Relaxed structures from a DFT study of the gas-phase ligand exchange ZrF4 + AlCl3 → ZrClF3 + AlCl2F

They can include metastable forms and fragments. Learned potentials proposed many of the starting structures.

A free molecule (4 F and 1 Zr atoms, singlet), relaxed in ωB97X-D3(BJ):
5
pbc="F F F"
Zr 0 -0.001 0
F 0.98 0.88 1.368
F -1.041 1.272 -0.95
F -1.146 -1.301 0.778
F 1.207 -0.85 -1.197

A free molecule (1 Cl, 3 F and 1 Zr atoms, singlet), relaxed in ωB97X-D3(BJ):
5
pbc="F F F"
Zr 0.042 -0.063 -0.017
Cl -1.217 1.846 0.472
F -0.853 -1.608 0.61
F 1.736 0.042 0.821
F 0.291 -0.217 -1.886

The products' complex (1 Al, 3 Cl, 4 F and 1 Zr atoms, singlet), relaxed in ωB97X-D3(BJ):
9
pbc="F F F"
Zr -0.021 -1.361 -0.316
F -0.011 -1.847 -2.135
F -0.42 0.638 -0.998
F 0.589 0.15 1.103
F 1.441 -2.377 0.289
Al 0.115 1.685 0.342
Cl -1.975 -2.166 0.627
Cl 1.795 2.759 -0.224
Cl -1.513 2.518 1.313

An intermediate (1 Al, 3 Cl, 4 F and 1 Zr atoms, singlet), relaxed in ωB97X-D3(BJ):
9
pbc="F F F"
Zr -0.461 -1.396 -0.273
F -1.787 -2.376 0.651
F 0.815 0.299 -0.759
F 1.05 -2.502 -0.078
F -1.133 -1.404 -2.032
Al 0.581 1.686 0.301
Cl 2.237 1.962 1.521
Cl -0.979 0.485 1.393
Cl -0.324 3.246 -0.724
